Relaxed crystal structures

Mo2GaC (P63/mmc), relaxed in PBEsol:
{"group": "P6_3/mmc", "cell": {"a": 3.032, "c": 13.075}, "sites": [["Mo", "4f", "1/3", "2/3", 0.5889], ["Ga", "2c", "1/3", "2/3", 0.25], ["C", "2a", 0, 0, 0]]}
